Relaxed structures from a DFT study of interstitial H near the interface of orthorhombic Hf0.5Zr0.5O2(100) on amorphous Al2O3

They can include metastable forms and reference structures, such as a clean host or a free molecule. Learned potentials proposed many of the starting structures, and made any amorphous part.

A periodic cell (Al54HHf25O181Zr25, charge +1), relaxed in HSE06:
286
Lattice="11.3069 0 0 0.0483 11.343 0 0 0 24.4208" pbc="T T T"
O 6.232 1.567 0.118
O 7.103 3.958 0.089
O 3.602 8.169 0.122
O 4.475 10.767 0.098
O 1.361 3.406 0.161
O 4.675 4.453 0.232
O 8.617 6.138 0.17
O 7.395 8.678 0.168
O 10.045 10.101 0.273
O 8.946 2.196 0.452
O 11.118 6.488 0.512
O 1.811 11.004 0.553
Zr 6.387 11.093 0.988
Zr 4.123 6.365 1.058
Zr 1.909 1.678 1.16
Zr 8.847 4.269 1.171
Zr 11.085 8.338 1.238
Hf 1.055 5.077 1.426
Hf 5.54 3.025 1.475
Hf 7.512 7.188 1.538
Hf 3.248 9.722 1.48
Hf 9.854 0.623 1.553
O 3.776 1.816 1.81
O 8.161 10.937 1.942
O 10.635 4.034 2.064
O 1.528 8.597 2.063
O 5.901 6.158 2.254
O 9.431 7.928 2.401
O 0.408 1.139 2.495
O 2.783 5.636 2.525
O 5.08 10.208 2.474
O 7.306 3.404 2.579
O 6.049 1.199 2.712
O 3.846 7.996 2.739
O 1.617 3.395 2.776
O 8.35 5.666 2.804
O 10.561 10.271 2.814
O 0.368 6.404 3.092
O 7.093 8.537 3.115
O 2.647 10.933 3.13
O 9.385 1.766 3.195
O 4.874 3.932 3.221
Zr 4.339 0.627 3.747
Zr 8.8 9.646 3.709
Zr 11.143 2.883 3.787
Zr 2.105 7.421 3.796
Zr 6.573 5.112 3.888
Hf 7.553 1.835 4.093
Hf 3.067 4.078 4.123
Hf 9.88 6.356 4.091
Hf 5.321 8.638 4.107
Hf 0.798 10.89 4.099
O 3.18 2.018 4.627
O 0.944 8.855 4.641
O 7.728 11.106 4.62
O 10.011 4.331 4.661
O 5.452 6.611 4.716
O 0.147 1.278 5.121
O 2.413 5.822 5.125
O 9.216 8.094 5.082
O 4.69 10.384 5.124
O 6.934 3.525 5.197
O 5.81 1.287 5.377
O 1.315 3.541 5.405
O 8.1 5.819 5.386
O 3.556 8.116 5.385
O 10.373 10.363 5.416
O 8.849 2.025 5.816
O 4.351 4.297 5.835
O 11.132 6.57 5.805
O 6.627 8.854 5.804
O 2.088 11.086 5.826
Zr 1.949 1.779 6.412
Zr 8.746 4.076 6.426
Zr 4.225 6.358 6.42
Zr 11.006 8.627 6.404
Zr 6.509 10.89 6.399
Hf 9.978 0.608 6.726
Hf 0.963 5.138 6.732
Hf 7.761 7.414 6.722
Hf 3.253 9.693 6.75
Hf 5.491 2.868 6.757
O 3.78 1.716 7.298
O 10.579 3.99 7.302
O 6.076 6.263 7.262
O 1.529 8.587 7.296
O 8.315 10.824 7.309
O 0.455 1.11 7.728
O 2.733 5.662 7.712
O 7.265 3.408 7.767
O 9.527 7.949 7.757
O 5.05 10.202 7.796
O 6.142 1.15 8.039
O 8.446 5.671 7.991
O 3.894 7.955 8.007
O 10.646 10.202 8.027
O 1.608 3.389 8.054
O 0.386 6.296 8.447
O 7.175 8.52 8.45
O 9.409 1.771 8.473
O 4.904 3.983 8.485
O 2.692 10.812 8.493
Zr 6.629 5.154 9.021
Zr 2.124 7.38 9.015
Zr 4.392 0.575 9.052
Zr 11.111 2.859 9.053
Zr 8.85 9.707 9.085
Hf 0.828 10.812 9.3
Hf 7.613 1.847 9.423
Hf 3.104 4.002 9.372
Hf 9.891 6.387 9.356
Hf 5.392 8.572 9.41
O 5.389 6.536 9.832
O 3.208 1.966 9.937
O 0.95 8.81 9.921
O 10.081 4.365 9.992
O 7.732 11.17 9.975
O 2.456 5.734 10.245
O 0.21 1.193 10.298
O 7.027 3.587 10.354
O 9.312 8.116 10.415
O 8.077 5.883 10.547
O 4.755 10.332 10.51
O 10.323 10.432 10.63
O 5.753 1.342 10.712
O 1.321 3.479 10.72
O 3.541 8.059 10.668
O 6.797 8.9 11.002
O 8.906 2.026 11.156
O 4.373 4.242 11.216
O 11.135 6.616 11.174
O 2.125 10.925 11.191
Zr 1.885 1.557 11.531
Zr 4.112 6.278 11.643
Zr 11.071 8.758 11.65
Zr 8.635 4.161 11.656
Zr 6.527 10.861 11.702
Hf 0.813 5.06 11.887
Hf 7.884 7.419 11.962
Hf 3.402 9.54 12.117
Hf 10.018 0.619 12.177
Hf 5.345 2.74 12.208
O 5.911 6.849 12.342
O 10.462 4.135 12.65
O 3.427 2.002 12.745
O 2.363 5.937 12.736
O 8.449 10.688 12.709
O 1.516 8.546 12.788
O 0.395 1.652 12.927
O 7.113 3.386 12.962
O 8.327 5.714 13.096
O 9.69 8.093 13.13
O 11.127 10.361 13.111
O 6.112 0.915 13.208
O 5.22 9.791 13.185
O 3.824 7.713 13.439
O 7.403 8.258 13.834
O 9.437 1.986 13.901
Al 10.974 2.996 13.941
O 1.371 3.888 13.913
Al 5.638 7.814 13.892
O 2.887 10.449 13.901
Al 2.117 7.172 14.049
O 4.423 3.835 14.117
Al 8.685 9.514 14.078
Al 2.907 2.933 14.168
Al 1.215 9.923 14.186
Al 7.926 2.735 14.364
O 0.324 6.389 14.476
Al 7.689 5.758 14.739
Al 10.19 7.368 14.741
Al 6.415 0.329 14.835
O 5.941 6.1 14.8
Al 4.228 9.948 15.009
Al 4.488 5.189 15.204
O 1.595 8.439 15.286
O 7.8 10.557 15.269
O 8.089 4.156 15.409
Al 0.971 4.978 15.408
O 2.765 5.825 15.371
O 10.043 9.065 15.406
O 7.016 1.807 15.494
O 2.396 2.107 15.525
O 5.288 8.532 15.496
O 10.807 3.894 15.583
O 0.8 10.985 15.634
O 8.937 6.603 15.739
O 5.089 11.312 15.811
Al 1.713 0.908 16.474
O 3.255 9.935 16.535
Al 9.367 4.024 16.643
Al 11.037 9.973 16.576
Al 2.216 8.643 16.945
O 4.462 4.908 16.96
Al 6.143 8.156 16.998
Al 8.242 10.313 16.96
Al 7.346 1.986 17.188
O 9.095 2.352 17.243
O 1.17 5.24 17.237
O 7.88 8.638 17.335
O 6.663 6.47 17.441
O 9.852 10.932 17.445
Al 2.929 5.667 17.473
Al 4.371 10.995 17.493
O 0.531 1.456 17.696
Al 8.562 6.878 17.665
O 7.337 0.297 17.775
O 2.834 0.654 17.833
O 3.07 7.387 17.791
O 0.709 9.148 17.799
O 6.468 3.224 17.887
Al 5.961 4.857 17.909
O 5.358 9.41 17.94
O 8.977 5.081 18.002
Al 10.179 1.262 18.114
O 10.327 7.133 18.282
Al 0.227 5.845 18.62
O 5.075 0.28 19.022
Al 1.686 1.114 19.129
O 3.101 5.354 19.308
Al 11.334 8.326 19.289
Al 6.906 0.087 19.485
O 1.198 7.011 19.536
Al 4.995 9.215 19.623
O 10.202 2.071 19.736
O 1.68 2.853 19.749
O 5.88 4.919 19.679
O 10.843 4.726 19.794
O 7.966 6.805 19.755
Al 3.047 7.248 19.76
O 0.573 11.185 19.846
O 4.972 7.474 19.885
O 3.214 9.203 19.856
Al 9.037 5.149 19.976
O 8.75 0.134 20.106
O 9.807 8.912 20.123
Al 3.058 3.89 20.253
Al 4.453 1.084 20.45
O 6.818 1.629 20.356
O 4.456 2.842 20.367
Al 0.075 3.18 20.399
O 8.154 3.69 20.358
Al 6.285 6.447 20.352
O 6.417 9.996 20.379
O 2.765 0.567 20.499
Al 6.295 3.37 20.506
Al 10.309 10.596 20.506
Al 8.606 1.951 20.626
Al 2.058 10.27 20.724
O 0.752 9.029 20.985
Al 8.881 7.716 21.149
O 9.314 6.027 21.599
O 2.975 7.207 21.823
O 2.506 4.311 21.944
O 4.997 0.296 21.976
O 0.216 2.769 22.122
O 6.324 6.208 22.09
O 7.675 8.627 22.092
Al 6.293 10.284 22.121
O 6.296 3.468 22.322
O 10.485 10.887 22.286
O 8.813 1.975 22.41
Al 0.281 8.121 22.409
O 2.748 10.134 22.423
H 9.833 0.281 22.496
O 0.439 6.373 22.464
O 5.243 8.892 22.561
Al 2.104 5.911 22.655
Al 3.538 8.579 22.821
Al 1.796 2.991 22.919
O 9.86 8.113 22.864
Al 3.64 0.154 23.118
Al 6.481 7.726 23.11
Al 10.047 6.005 23.312
O 2.721 1.608 23.412
Al 10.223 2.523 23.446
Al 6.029 4.927 23.421
O 7.452 10.833 23.375
Al 7.373 2.462 23.464
Al 8.674 9.437 23.544
O 10.018 4.249 23.789
O 0.809 8.969 23.823
Al 0.339 10.712 23.88
O 11.133 1.115 24.262
O 2.402 5.828 24.382
O 5.899 6.637 24.359

A periodic cell (Al54HHf25O181Zr25, net moment 1 μB), relaxed in HSE06:
286
Lattice="11.3069 0 0 0.0483 11.343 0 0 0 24.4208" pbc="T T T"
O 6.209 1.617 0.099
O 7.116 3.985 0.066
O 3.632 8.184 0.115
O 7.596 8.608 0.086
O 4.485 10.789 0.105
O 1.412 3.392 0.178
O 4.702 4.495 0.225
O 8.654 6.087 0.186
O 10.089 10.067 0.398
O 8.958 2.18 0.462
O 11.154 6.458 0.514
O 1.803 10.99 0.526
Zr 6.384 11.154 1
Zr 1.923 1.634 1.141
Zr 4.154 6.391 1.054
Zr 8.88 4.242 1.157
Zr 11.112 8.305 1.232
Hf 1.091 5.064 1.42
Hf 5.54 3.063 1.466
Hf 7.569 7.197 1.51
Hf 3.247 9.736 1.46
Hf 9.867 0.618 1.552
O 3.787 1.831 1.811
O 8.156 10.962 1.97
O 10.662 4.047 2.075
O 1.544 8.613 2.075
O 5.934 6.172 2.234
O 9.46 7.923 2.427
O 0.416 1.15 2.489
O 2.806 5.65 2.523
O 5.08 10.231 2.478
O 7.309 3.416 2.566
O 6.054 1.229 2.718
O 3.863 8.009 2.734
O 1.633 3.407 2.796
O 8.376 5.665 2.805
O 10.55 10.306 2.879
O 0.389 6.419 3.094
O 7.1 8.552 3.091
O 2.648 10.963 3.115
O 9.398 1.791 3.198
O 4.885 3.956 3.222
Zr 4.343 0.641 3.74
Zr 8.795 9.657 3.708
Zr 11.156 2.894 3.782
Zr 2.12 7.433 3.789
Zr 6.596 5.13 3.868
Hf 7.568 1.848 4.085
Hf 3.079 4.091 4.121
Hf 9.895 6.372 4.081
Hf 5.335 8.652 4.093
Hf 0.805 10.9 4.104
O 3.197 2.031 4.639
O 7.741 11.123 4.635
O 10.03 4.343 4.671
O 5.464 6.622 4.707
O 0.964 8.866 4.653
O 0.16 1.287 5.125
O 2.425 5.833 5.124
O 9.227 8.105 5.089
O 4.701 10.394 5.121
O 6.949 3.538 5.186
O 5.82 1.299 5.382
O 1.329 3.55 5.418
O 8.111 5.831 5.384
O 3.571 8.126 5.383
O 10.394 10.371 5.45
O 8.86 2.036 5.822
O 4.362 4.307 5.843
O 11.144 6.58 5.81
O 6.644 8.866 5.795
O 2.108 11.099 5.83
Zr 1.959 1.788 6.414
Zr 8.758 4.086 6.417
Zr 4.237 6.367 6.412
Zr 11.018 8.633 6.408
Zr 6.518 10.901 6.396
Hf 9.986 0.616 6.73
Hf 0.97 5.146 6.73
Hf 7.773 7.423 6.716
Hf 3.265 9.699 6.746
Hf 5.5 2.876 6.752
O 3.787 1.728 7.312
O 10.587 3.995 7.313
O 6.087 6.27 7.259
O 1.541 8.599 7.305
O 8.32 10.834 7.32
O 0.463 1.115 7.732
O 2.739 5.672 7.705
O 7.27 3.415 7.757
O 9.534 7.955 7.761
O 5.057 10.208 7.795
O 6.147 1.155 8.046
O 8.457 5.674 7.991
O 3.905 7.958 8.004
O 10.65 10.205 8.04
O 1.617 3.393 8.064
O 7.179 8.524 8.449
O 9.415 1.776 8.483
O 4.913 3.987 8.493
O 0.393 6.3 8.452
O 2.7 10.818 8.498
Zr 6.639 5.156 9.016
Zr 2.134 7.379 9.012
Zr 4.4 0.577 9.055
Zr 11.119 2.861 9.056
Zr 8.856 9.709 9.086
Hf 0.837 10.809 9.302
Hf 7.618 1.845 9.425
Hf 3.114 3.994 9.377
Hf 9.897 6.386 9.358
Hf 5.398 8.57 9.408
O 5.394 6.532 9.832
O 0.953 8.806 9.925
O 3.215 1.963 9.955
O 10.092 4.364 10.007
O 7.729 11.166 9.981
O 2.471 5.728 10.237
O 0.213 1.189 10.299
O 7.05 3.589 10.339
O 9.312 8.111 10.413
O 8.082 5.879 10.548
O 4.757 10.328 10.507
O 10.322 10.428 10.633
O 5.752 1.345 10.727
O 1.322 3.475 10.729
O 3.541 8.055 10.663
O 6.794 8.891 11.005
O 8.904 2.019 11.166
O 4.375 4.227 11.24
O 11.135 6.607 11.179
O 2.124 10.92 11.192
Zr 1.879 1.551 11.536
Zr 4.106 6.271 11.64
Zr 11.069 8.749 11.65
Zr 8.628 4.153 11.659
Zr 6.521 10.853 11.705
Hf 0.797 5.044 11.9
Hf 7.879 7.408 11.964
Hf 3.394 9.53 12.118
Hf 10.013 0.605 12.181
Hf 5.319 2.717 12.247
O 5.907 6.832 12.341
O 10.45 4.115 12.667
O 2.355 5.923 12.729
O 8.445 10.677 12.707
O 3.406 1.966 12.784
O 1.509 8.529 12.79
O 0.39 1.637 12.93
O 7.101 3.371 12.97
O 8.315 5.697 13.103
O 9.676 8.076 13.116
O 11.125 10.347 13.107
O 6.099 0.9 13.217
O 5.205 9.784 13.177
O 3.819 7.695 13.429
O 7.388 8.251 13.825
O 9.433 1.96 13.907
O 1.362 3.874 13.909
Al 5.63 7.793 13.89
O 2.871 10.432 13.9
Al 10.97 2.971 13.955
Al 2.111 7.155 14.049
Al 8.673 9.499 14.075
Al 2.872 2.89 14.21
O 4.402 3.78 14.158
Al 1.201 9.908 14.197
Al 7.929 2.72 14.366
O 0.309 6.364 14.466
Al 10.175 7.348 14.728
Al 6.398 0.322 14.846
Al 7.687 5.721 14.755
O 5.933 6.066 14.795
Al 4.21 9.941 15.012
Al 4.471 5.166 15.206
O 1.587 8.419 15.289
O 7.769 10.534 15.253
O 8.119 4.124 15.427
Al 0.961 4.958 15.407
O 2.755 5.812 15.354
O 10.04 9.043 15.38
O 7.01 1.8 15.493
O 5.267 8.515 15.487
O 2.285 2.11 15.572
O 10.812 3.849 15.602
O 0.771 10.969 15.633
O 8.916 6.604 15.728
O 5.054 11.322 15.801
Al 1.612 0.902 16.535
O 3.234 9.937 16.528
Al 11.007 9.956 16.576
Al 9.384 3.945 16.688
Al 2.207 8.642 16.95
Al 8.199 10.29 16.947
O 4.436 4.897 16.959
Al 6.114 8.141 16.996
Al 7.328 1.982 17.192
O 1.161 5.242 17.224
O 9.073 2.299 17.335
O 7.847 8.617 17.318
O 6.65 6.453 17.431
O 9.796 10.872 17.413
Al 2.915 5.668 17.48
Al 4.327 11.008 17.489
O 7.271 0.278 17.727
Al 8.562 6.877 17.656
O 0.422 1.331 17.797
O 3.09 7.386 17.771
O 0.715 9.176 17.807
O 2.773 0.641 17.86
O 6.447 3.235 17.868
Al 5.932 4.861 17.911
O 5.334 9.42 17.913
O 9.021 5.082 17.989
Al 10.055 1.126 18.314
O 10.325 7.17 18.26
Al 0.21 5.872 18.59
O 5.049 0.306 19.003
Al 1.627 1.088 19.187
O 3.102 5.352 19.304
Al 0.043 8.352 19.303
Al 6.878 0.114 19.441
O 1.215 7.018 19.482
Al 4.998 9.216 19.598
O 1.689 2.852 19.75
O 5.847 4.942 19.678
O 7.988 6.812 19.727
O 10.219 2.178 19.805
O 10.87 4.772 19.797
Al 3.056 7.249 19.757
O 3.223 9.203 19.844
O 8.878 0.234 19.86
O 4.993 7.479 19.865
Al 9.057 5.162 19.959
O 0.534 11.186 20.011
O 9.833 8.916 20.145
Al 3.066 3.887 20.248
O 6.851 1.659 20.296
O 4.458 2.831 20.347
O 8.114 3.745 20.322
Al 6.311 6.461 20.341
O 6.425 10.004 20.316
Al 4.427 1.076 20.445
Al 0.111 3.241 20.43
O 2.754 0.547 20.52
Al 6.279 3.389 20.482
Al 8.618 2.034 20.612
Al 10.26 10.595 20.67
Al 2.062 10.239 20.759
O 0.824 8.944 20.984
Al 8.912 7.707 21.146
O 9.327 6.007 21.577
O 3.046 7.179 21.813
H 7.755 0.14 21.918
O 2.53 4.299 21.944
O 5.022 0.293 21.952
O 7.757 8.737 22.036
O 0.239 2.775 22.137
O 6.431 6.265 22.081
Al 6.372 10.293 22.082
O 6.251 3.525 22.296
O 8.748 2.087 22.39
Al 0.286 8.105 22.417
O 2.803 10.096 22.423
O 10.268 10.572 22.424
O 0.481 6.349 22.451
O 5.323 8.903 22.559
Al 2.143 5.906 22.652
Al 3.621 8.557 22.804
Al 1.815 2.982 22.928
O 9.88 7.983 22.904
Al 3.666 0.14 23.1
Al 6.61 7.782 23.117
Al 10.071 5.996 23.3
O 2.746 1.595 23.398
Al 7.322 2.522 23.423
Al 10.2 2.473 23.415
Al 6.061 4.99 23.41
Al 8.868 9.542 23.436
O 7.41 10.806 23.512
O 10.05 4.22 23.787
O 0.813 8.941 23.838
Al 0.241 10.677 23.832
O 11.132 1.095 24.238
O 5.925 6.686 24.336
O 2.436 5.834 24.38

A periodic cell (Al54HHf25O181Zr25, charge -1), relaxed in HSE06:
286
Lattice="11.3069 0 0 0.0483 11.343 0 0 0 24.4208" pbc="T T T"
O 6.223 1.602 0.125
O 7.111 3.977 0.073
O 3.65 8.179 0.143
O 7.503 8.681 0.127
O 10.125 10.222 0.144
O 4.508 10.789 0.144
O 1.427 3.462 0.186
O 8.637 6.125 0.173
O 4.688 4.478 0.252
O 8.954 2.189 0.452
O 11.134 6.523 0.555
O 1.876 11.036 0.551
Zr 6.422 11.101 0.96
Zr 8.872 4.262 1.144
Zr 4.151 6.383 1.069
Zr 11.097 8.441 1.147
Zr 1.914 1.719 1.165
Hf 1.063 5.116 1.428
Hf 9.907 0.631 1.491
Hf 5.55 3.039 1.477
Hf 7.561 7.216 1.508
Hf 3.264 9.723 1.485
O 3.792 1.831 1.837
O 8.208 10.931 1.925
O 10.652 4.035 2.071
O 1.527 8.588 2.058
O 5.935 6.193 2.258
O 9.464 7.943 2.381
O 0.435 1.137 2.508
O 2.805 5.642 2.531
O 5.099 10.203 2.493
O 7.319 3.414 2.576
O 6.073 1.209 2.719
O 1.63 3.397 2.789
O 8.378 5.675 2.797
O 3.855 7.998 2.751
O 10.606 10.256 2.76
O 7.119 8.55 3.115
O 2.667 10.92 3.148
O 9.408 1.758 3.19
O 4.893 3.955 3.231
O 0.405 6.343 3.159
Zr 4.361 0.629 3.735
Zr 8.829 9.658 3.663
Zr 11.147 2.888 3.777
Zr 2.109 7.42 3.79
Zr 6.603 5.126 3.868
Hf 7.579 1.835 4.076
Hf 3.08 4.083 4.119
Hf 9.896 6.363 4.074
Hf 5.341 8.643 4.096
Hf 0.81 10.895 4.084
O 3.199 2.018 4.635
O 0.951 8.855 4.641
O 7.74 11.101 4.613
O 10.014 4.33 4.669
O 5.468 6.611 4.72
O 0.164 1.279 5.123
O 2.432 5.824 5.132
O 9.232 8.101 5.069
O 4.704 10.384 5.129
O 6.952 3.529 5.192
O 5.827 1.288 5.379
O 1.327 3.543 5.411
O 8.112 5.824 5.385
O 3.568 8.116 5.384
O 10.381 10.372 5.389
O 8.863 2.024 5.819
O 4.358 4.291 5.847
O 11.134 6.571 5.823
O 6.632 8.851 5.81
O 2.096 11.083 5.828
Zr 1.962 1.778 6.405
Zr 8.755 4.078 6.417
Zr 4.238 6.358 6.412
Zr 11.012 8.629 6.388
Zr 6.524 10.888 6.387
Hf 9.993 0.606 6.715
Hf 5.505 2.865 6.75
Hf 0.971 5.138 6.728
Hf 7.771 7.414 6.714
Hf 3.265 9.689 6.741
O 3.791 1.712 7.302
O 10.587 3.982 7.307
O 6.09 6.257 7.265
O 1.538 8.579 7.292
O 8.328 10.82 7.305
O 0.464 1.107 7.725
O 2.74 5.66 7.706
O 7.275 3.403 7.766
O 9.535 7.948 7.751
O 5.06 10.199 7.793
O 6.151 1.145 8.044
O 8.457 5.665 7.993
O 3.906 7.949 8.002
O 10.659 10.197 8.009
O 1.618 3.383 8.056
O 9.416 1.758 8.477
O 4.915 3.975 8.491
O 0.393 6.281 8.456
O 7.183 8.515 8.451
O 2.7 10.804 8.491
Zr 11.119 2.851 9.05
Zr 6.64 5.144 9.021
Zr 2.134 7.37 9.008
Zr 4.403 0.566 9.051
Zr 8.861 9.701 9.077
Hf 0.836 10.8 9.293
Hf 7.621 1.831 9.429
Hf 3.114 3.988 9.372
Hf 9.898 6.374 9.358
Hf 5.4 8.565 9.407
O 5.401 6.526 9.833
O 3.213 1.953 9.938
O 0.946 8.796 9.912
O 10.088 4.349 10.003
O 7.726 11.15 9.976
O 2.473 5.721 10.23
O 0.217 1.18 10.29
O 7.035 3.572 10.358
O 9.307 8.101 10.403
O 4.758 10.321 10.501
O 8.083 5.863 10.553
O 10.32 10.42 10.615
O 5.755 1.331 10.728
O 1.324 3.467 10.722
O 3.544 8.047 10.656
O 6.786 8.879 11.01
O 8.905 2.007 11.161
O 4.379 4.223 11.228
O 11.129 6.594 11.175
O 2.129 10.913 11.178
Zr 1.886 1.54 11.528
Zr 4.109 6.263 11.637
Zr 11.065 8.74 11.645
Zr 8.629 4.144 11.669
Zr 6.516 10.842 11.718
Hf 0.795 5.032 11.9
Hf 7.874 7.398 11.968
Hf 3.395 9.521 12.117
Hf 10.015 0.598 12.186
Hf 5.345 2.721 12.235
O 5.908 6.808 12.352
O 10.446 4.101 12.665
O 2.352 5.924 12.711
O 8.447 10.674 12.713
O 3.422 1.984 12.75
O 1.512 8.521 12.767
O 0.399 1.633 12.921
O 7.122 3.357 12.989
O 8.311 5.687 13.114
O 9.665 8.066 13.098
O 11.136 10.342 13.083
O 6.1 0.901 13.225
O 5.199 9.791 13.167
O 3.824 7.688 13.421
O 7.375 8.255 13.813
O 9.447 1.94 13.902
O 1.361 3.884 13.886
Al 5.631 7.767 13.91
O 2.869 10.427 13.891
Al 10.98 2.962 13.959
Al 2.111 7.146 14.039
O 4.411 3.803 14.14
Al 8.652 9.498 14.09
Al 2.885 2.915 14.17
Al 1.2 9.905 14.194
Al 7.95 2.701 14.389
O 0.294 6.359 14.453
Al 10.158 7.341 14.718
Al 7.694 5.687 14.776
O 5.937 6.05 14.812
Al 6.384 0.327 14.865
Al 4.2 9.939 15.022
Al 4.456 5.169 15.222
O 2.742 5.814 15.327
O 1.596 8.413 15.259
O 10.034 9.042 15.345
O 7.738 10.521 15.265
O 8.159 4.1 15.446
Al 0.957 4.964 15.408
O 7.031 1.786 15.516
O 2.319 2.098 15.507
O 5.256 8.508 15.498
O 10.827 3.83 15.601
O 0.756 10.972 15.615
O 8.895 6.618 15.724
O 5.035 11.322 15.808
Al 1.585 0.946 16.487
O 3.218 9.93 16.525
Al 10.977 9.965 16.558
Al 9.416 3.871 16.738
Al 2.186 8.634 16.933
O 4.398 4.899 16.975
Al 6.07 8.137 17.038
Al 8.154 10.292 16.974
Al 7.357 1.963 17.226
O 1.141 5.272 17.22
O 7.806 8.61 17.329
O 9.087 2.249 17.406
O 6.622 6.438 17.449
O 9.756 10.862 17.384
Al 2.892 5.689 17.539
Al 4.288 11.007 17.502
O 0.405 1.507 17.672
Al 8.535 6.869 17.657
O 0.683 9.137 17.743
O 7.199 0.262 17.753
O 2.734 0.657 17.825
O 3.1 7.411 17.77
O 6.435 3.222 17.852
Al 5.903 4.84 17.924
O 5.301 9.427 17.948
O 9.043 5.075 17.985
O 10.267 7.205 18.273
Al 10.163 0.998 18.443
Al 0.151 5.9 18.576
O 4.971 0.272 19.061
Al 1.531 1.107 19.098
O 3.086 5.386 19.335
Al 11.322 8.402 19.29
O 1.19 7.035 19.421
Al 6.862 0.14 19.485
O 0.207 11.238 19.54
Al 4.942 9.281 19.646
O 1.659 2.887 19.727
O 5.802 4.923 19.688
O 7.955 6.792 19.739
O 10.209 2.217 19.845
O 10.845 4.819 19.824
Al 3.007 7.332 19.788
O 8.817 0.275 19.898
O 4.97 7.522 19.881
Al 9.029 5.173 19.988
O 3.178 9.262 19.956
Al 3.033 3.907 20.249
O 9.831 8.962 20.199
O 8.075 3.761 20.349
Al 6.259 6.458 20.344
Al 4.259 1.059 20.449
O 6.818 1.66 20.362
O 4.398 2.813 20.359
Al 0.098 3.283 20.437
O 6.404 10.053 20.394
O 2.559 0.565 20.502
Al 6.235 3.371 20.518
Al 8.602 2.042 20.611
Al 10.282 10.683 20.792
O 0.834 8.878 20.923
Al 1.866 10.337 20.991
Al 8.895 7.736 21.13
O 9.3 6.046 21.61
O 2.997 7.191 21.834
O 4.901 0.324 21.961
O 2.526 4.321 21.956
O 0.343 11.029 22.023
O 6.306 6.213 22.085
O 7.674 8.604 22.054
Al 6.204 10.332 22.125
O 0.234 2.863 22.153
H 9.295 10.555 22.157
O 6.221 3.484 22.328
O 8.76 2.073 22.398
Al 0.29 8.132 22.405
O 0.45 6.369 22.481
O 2.825 10.111 22.516
O 5.263 8.886 22.576
Al 2.113 5.915 22.668
Al 3.571 8.552 22.828
Al 1.804 3.013 22.939
O 9.89 8.09 22.916
Al 6.53 7.74 23.103
Al 3.63 0.165 23.196
Al 10.056 6.036 23.312
O 2.746 1.645 23.443
Al 7.334 2.491 23.433
Al 10.213 2.511 23.407
Al 6.024 4.952 23.417
Al 8.707 9.549 23.382
O 7.284 10.849 23.427
O 10.041 4.257 23.804
O 0.871 8.951 23.83
Al 0.484 10.796 23.751
O 11.202 1.205 24.296
O 2.425 5.868 24.394
O 5.93 6.66 24.362
